Relaxed surfaces of MoWO6 (P21/c)

Miller indices refer to the conventional cell with roughly a = 7.2 Å, b = 7.6 Å, c = 10.5 Å, beta = 132.5°. A slab's termination, or an adsorbate's site, needn't be the most stable one. Unless it was free, the lattice is the bulk crystal's, which may come from another functional.

A (001) slab (8 Mo, 48 O and 8 W atoms), relaxed in r2SCAN+U:
64
Lattice="7.2734 0 0 0 7.5259 0 0 0 30.3731" pbc="T T F"
O 1.75 0.062 7.163
O 5.85 4.027 7.17
W 5.636 3.969 8.841
Mo 1.973 7.325 8.792
O 3.837 0.195 8.908
O 3.756 3.622 8.904
O 2.13 5.556 8.91
O 5.802 1.951 9.079
O 5.438 5.761 9.254
O 0.128 7.376 9.339
O 1.829 1.867 9.35
O 0.213 3.974 9.371
W 5.587 0.21 9.585
Mo 2.023 3.596 9.604
O 5.398 3.71 11.197
O 2.234 7.259 11.177
O 5.373 0.311 11.29
O 2.276 3.808 11.283
Mo 5.667 3.989 12.873
W 2.03 7.307 12.897
O 0.206 0.258 12.977
O 0.202 3.478 12.973
O 5.919 5.716 12.951
O 2.31 1.797 13.116
O 1.754 5.558 13.29
O 3.864 7.239 13.429
O 5.416 1.948 13.471
W 2.031 3.541 13.515
O 3.851 4.02 13.452
Mo 5.669 0.224 13.55
O 1.821 0.061 15.145
O 5.952 4.051 15.142
O 1.803 3.475 15.231
O 5.934 7.465 15.228
Mo 2.086 7.302 16.823
O 3.891 0.287 16.944
O 3.904 3.506 16.921
W 5.724 3.985 16.858
O 2.339 5.578 16.903
O 6.001 1.967 17.083
O 5.445 5.729 17.257
O 1.836 1.81 17.422
O 0.28 4.048 17.4
O 0.276 7.268 17.396
W 5.725 0.219 17.476
Mo 2.088 3.537 17.5
O 5.479 3.718 19.09
O 2.382 7.215 19.083
O 5.521 0.267 19.197
O 2.357 3.816 19.176
Mo 5.732 3.93 20.769
W 2.168 7.316 20.788
O 0.354 0.15 21.034
O 0.269 3.552 21.002
O 5.926 5.659 21.023
O 2.317 1.765 21.119
O 1.953 5.575 21.294
O 5.625 1.97 21.463
W 2.119 3.557 21.532
O 3.999 3.904 21.469
O 3.918 7.33 21.465
Mo 5.782 0.201 21.581
O 1.905 3.499 23.203
O 6.005 7.464 23.21

A (010) slab (8 Mo, 48 O and 8 W atoms), relaxed in r2SCAN+U:
64
Lattice="7.2734 0 0 -0.1605 7.7724 0 0 0 29.9301" pbc="T T F"
O 2.093 2.2 7.183
O 5.161 1.608 7.256
Mo 1.849 2.235 8.828
O 3.544 5.816 8.755
W 5.409 1.621 8.929
O 5.374 3.864 8.913
O 1.714 7.751 8.89
O 0.003 1.936 8.95
O -0.095 5.806 9.001
O 1.771 4.013 9.165
O 5.328 7.629 9.296
Mo 5.315 5.548 9.375
W 1.745 6.057 9.368
O 3.598 1.935 9.468
O 1.529 1.638 11.136
O 5.677 2.205 11.137
O 5.161 5.483 11.068
O 1.895 6.102 11.095
O 7.137 6.07 12.744
O 5.23 0.037 12.804
Mo 1.75 1.651 12.829
O 1.482 3.87 12.811
O 3.565 2.172 12.858
W 5.444 2.251 12.873
W 1.63 5.567 13.224
O 3.508 5.631 13.178
Mo 5.325 6.143 13.247
O 5.585 3.962 13.264
O 1.847 7.74 13.251
O 7.216 1.743 13.356
O 5.527 6.19 14.949
O 5.135 1.695 14.961
O 1.971 2.304 14.981
O 1.418 5.581 14.969
O 3.499 5.629 16.574
O 2.029 0.075 16.666
W 5.347 1.681 16.706
Mo 1.768 2.257 16.683
O 5.564 3.854 16.679
O 7.225 1.745 16.752
O 1.513 3.923 17.126
Mo 5.307 5.537 17.101
W 1.727 6.137 17.057
O 7.121 6.059 17.072
O 5.039 7.756 17.119
O 3.581 2.184 17.186
O 5.612 2.216 18.835
O 5.085 5.524 18.794
O 1.96 6.092 18.793
O 1.604 1.597 18.862
O -0.118 5.821 20.462
Mo 1.759 1.662 20.555
W 5.462 2.17 20.562
O 1.771 3.742 20.634
O 5.488 0.127 20.765
O 3.622 1.92 20.929
O 5.431 3.865 21.04
W 1.692 5.507 21.001
O 3.559 5.822 20.98
O 1.657 7.75 21.017
Mo 5.405 6.121 21.103
O -0.012 1.929 21.175
O 1.444 5.494 22.674
O 5.649 6.086 22.747
